Relaxed crystal structures

CaFeScO4 (P4/nmm), relaxed in r2SCAN+U:
{"group": "P4/nmm", "origin": 2, "cell": {"a": 3.826, "c": 12.259}, "sites": [["Ca", "2c", 0.25, 0.25, 0.2762], ["Fe", "2c", 0.25, 0.25, 0.9408], ["Sc", "2c", 0.25, 0.25, 0.5649], ["O", "2a", 0.75, 0.25, 0], ["O", "2c", 0.25, 0.25, 0.795], ["O", "4f", 0.75, 0.25, 0.3899]]}

CaFeScO4 (Pnma), relaxed in r2SCAN+U:
{"group": "Pnma", "cell": {"a": 9.253, "b": 3.091, "c": 10.952}, "sites": [["Ca", "4c", 0.7558, 0.25, 0.6515], ["Fe", "4c", 0.4249, 0.25, 0.1067], ["Sc", "4c", 0.4246, 0.25, 0.6119], ["O", "4c", 0.2161, 0.25, 0.1701], ["O", "4c", 0.1215, 0.25, 0.4785], ["O", "4c", 0.5169, 0.25, 0.7888], ["O", "4c", 0.4213, 0.25, 0.4223]]}

CaFeScO4 (Pnma), relaxed in r2SCAN+U:
{"group": "Pbnm", "cell": {"a": 5.218, "b": 11.157, "c": 6.426}, "sites": [["Sc", "4a", 0, 0, 0], ["Ca", "4c", 0.9891, 0.2751, 0.25], ["Fe", "4c", 0.4315, 0.0862, 0.25], ["O", "4c", 0.7893, 0.0792, 0.25], ["O", "4c", 0.2651, 0.4391, 0.25], ["O", "8d", 0.2499, 0.1492, 0.0227]]}

CaFeScO4 (P4122), relaxed in r2SCAN+U:
{"group": "P4_122", "cell": {"a": 6.289, "c": 8.835}, "sites": [["Ca", "4a", 0, 0.2474, 0], ["Sc", "4b", 0.5, 0.2483, 0], ["Fe", "4c", 0.258, 0.258, 0.375], ["O", "8d", -0.0022, 0.2702, 0.2627], ["O", "8d", 0.5046, 0.2681, 0.239]]}

CaFeScO4 (Pmc21), relaxed in r2SCAN+U:
{"group": "Pmc2_1", "cell": {"a": 3.083, "b": 10.888, "c": 9.348}, "sites": [["Ca", "2a", 0, 0.3963, 0.756], ["Ca", "2b", 0.5, 0.0896, 0.2443], ["Fe", "2a", 0, 0.8581, 0.4191], ["Sc", "2b", 0.5, 0.6463, 0.5814], ["Sc", "2a", 0, 0.3605, 0.4293], ["Fe", "2b", 0.5, 0.1357, 0.5653], ["O", "2a", 0, 0.914, 0.2069], ["O", "2b", 0.5, 0.5783, 0.7924], ["O", "2a", 0, 0.2203, 0.122], ["O", "2b", 0.5, 0.2687, 0.8784], ["O", "2a", 0, 0.5337, 0.5223], ["O", "2b", 0.5, 0.9668, 0.476], ["O", "2a", 0, 0.1697, 0.4188], ["O", "2b", 0.5, 0.3191, 0.5813]]}

CaFeScO4 (Pnma), relaxed in r2SCAN+U:
{"group": "Pnma", "cell": {"a": 9.393, "b": 3.086, "c": 10.872}, "sites": [["Ca", "4c", 0.7572, 0.25, 0.6555], ["Sc", "4c", 0.4145, 0.25, 0.1063], ["Fe", "4c", 0.4378, 0.25, 0.6114], ["O", "4c", 0.1982, 0.25, 0.1666], ["O", "4c", 0.1207, 0.25, 0.4729], ["O", "4c", 0.5306, 0.25, 0.778], ["O", "4c", 0.4164, 0.25, 0.4292]]}

CaFeScO4 (P21/c), relaxed in r2SCAN+U:
{"group": "P2_1/c", "cell": {"a": 6.158, "b": 10.903, "c": 9.336, "beta": 90.06}, "sites": [["Ca", "4e", 0.1232, 0.6528, 0.7559], ["Ca", "4e", 0.6285, 0.653, 0.7552], ["Fe", "4e", 0.1225, 0.1062, 0.4198], ["Sc", "4e", 0.6258, 0.1076, 0.4198], ["Fe", "4e", 0.1242, 0.6147, 0.4329], ["Sc", "4e", 0.6286, 0.6096, 0.4279], ["O", "4e", 0.1164, 0.1656, 0.2107], ["O", "4e", 0.6296, 0.1713, 0.2055], ["O", "4e", 0.1227, 0.4754, 0.1174], ["O", "4e", 0.6245, 0.4762, 0.1252], ["O", "4e", 0.115, 0.7812, 0.5213], ["O", "4e", 0.6354, 0.7842, 0.5238], ["O", "4e", 0.1226, 0.4311, 0.4175], ["O", "4e", 0.6254, 0.4205, 0.4202]]}
